Relaxed structures: FeRhS4

One point defect at a time was put into FeRhS4: S vacancy (next to 2 Fe, 1 Rh and 1 S); S-on-Rh antisite. The perfect cell has 24 atoms. Its lattice was held, and the atoms relaxed.

A neutral S vacancy (next to 2 Fe, 1 Rh and 1 S) in FeRhS4 (P21/c), 24-atom cell, relaxed in r2SCAN:
23
Lattice="5.5261 0 5.5488 -0.0234 5.5484 5.5471 -0.0234 -5.5484 5.5471" pbc="T T T"
S 3.419 0.584 4.918
Rh 2.736 2.763 5.544
S 2.031 -0.605 6.128
S 0.543 2.073 6.219
S 0.55 -3.472 6.254
S 3.415 -3.392 7.718
S 5.009 -0.6 7.723
S 3.43 2.187 7.726
Rh 2.738 -0.016 8.316
S 2.022 -2.211 8.893
S 2.014 3.408 8.905
S 0.548 0.669 9.009
S 4.928 -2.117 10.437
S 3.546 0.628 10.43
S 4.919 3.442 10.401
Rh 2.731 2.779 11.089
Fe 5.48 -0.062 11.23
S 2.019 -0.595 11.683
S 4.921 -0.689 13.182
Fe 5.456 -2.654 13.838
Rh 2.732 -0.01 13.838
Fe 5.482 2.743 13.869
Fe 5.473 -0.014 16.618

A neutral S vacancy (next to 2 Fe, 1 Rh and 1 S) in FeRhS4 (P21/c), 24-atom cell, relaxed in PBEsol:
23
Lattice="5.4625 0 5.4808 -0.0231 5.4824 5.479 -0.0231 -5.4824 5.479" pbc="T T T"
S 3.408 0.586 4.857
Rh 2.709 2.728 5.472
S 1.995 -0.611 6.066
S 0.561 -3.458 6.21
S 0.546 2.022 6.159
S 3.408 -3.349 7.616
S 4.968 -0.596 7.625
S 3.412 2.146 7.623
Rh 2.704 -0.011 8.213
S 1.973 -2.171 8.795
S 1.971 3.377 8.812
S 0.546 0.684 8.916
S 4.863 -2.072 10.281
S 3.49 0.62 10.307
S 4.855 3.421 10.252
Rh 2.7 2.744 10.955
Fe 5.415 -0.058 11.08
S 1.988 -0.597 11.539
S 4.838 -0.695 12.999
Fe 5.387 -2.626 13.664
Rh 2.698 -0.003 13.669
Fe 5.423 2.708 13.701
Fe 5.413 -0.008 16.408

A neutral S-on-Rh antisite in FeRhS4 (P21/c), 24-atom cell, relaxed in r2SCAN:
24
Lattice="5.5261 0 5.5488 -0.0234 5.5484 5.5471 -0.0234 -5.5484 5.5471" pbc="T T T"
Fe 0 0 0
Fe -0.012 -2.774 2.774
S 2.763 0 2.774
Fe -0.012 2.774 2.774
S 0.382 0.745 3.535
S 3.504 0.661 4.994
Rh 2.751 -2.774 5.548
Fe -0.023 0 5.547
Rh 2.751 2.774 5.548
S 2.057 -0.583 6.128
S 0.57 2.074 6.244
S 0.601 -3.505 6.267
S 3.519 -3.318 7.676
S 4.938 -0.664 7.663
S 3.434 2.192 7.72
Rh 2.74 0 8.322
S 2.046 -2.192 8.923
S 0.542 0.664 8.98
S 1.96 3.318 8.967
S 4.909 -2.074 10.399
S 4.879 3.505 10.376
S 3.422 0.583 10.515
S 1.975 -0.661 11.649
S 5.097 -0.745 13.108

A neutral S-on-Rh antisite in FeRhS4 (P21/c), 24-atom cell, relaxed in PBEsol:
24
Lattice="5.4625 0 5.4808 -0.0231 5.4824 5.479 -0.0231 -5.4824 5.479" pbc="T T T"
Fe 0 0 0
Fe -0.012 -2.741 2.739
S 2.731 0 2.74
Fe -0.012 2.741 2.739
S 0.46 0.751 3.505
S 3.486 0.665 4.928
Rh 2.72 -2.741 5.48
Fe -0.023 0 5.479
Rh 2.72 2.741 5.48
S 2.006 -0.599 6.076
S 0.595 -3.47 6.203
S 0.574 2.031 6.19
S 4.866 -0.692 7.53
S 3.492 -3.298 7.575
S 3.423 2.141 7.614
Rh 2.708 0 8.219
S 1.994 -2.141 8.824
S 0.551 0.692 8.909
S 1.924 3.298 8.864
S 4.843 -2.031 10.249
S 4.821 3.47 10.236
S 3.41 0.599 10.362
S 1.93 -0.665 11.511
S 4.956 -0.751 12.933
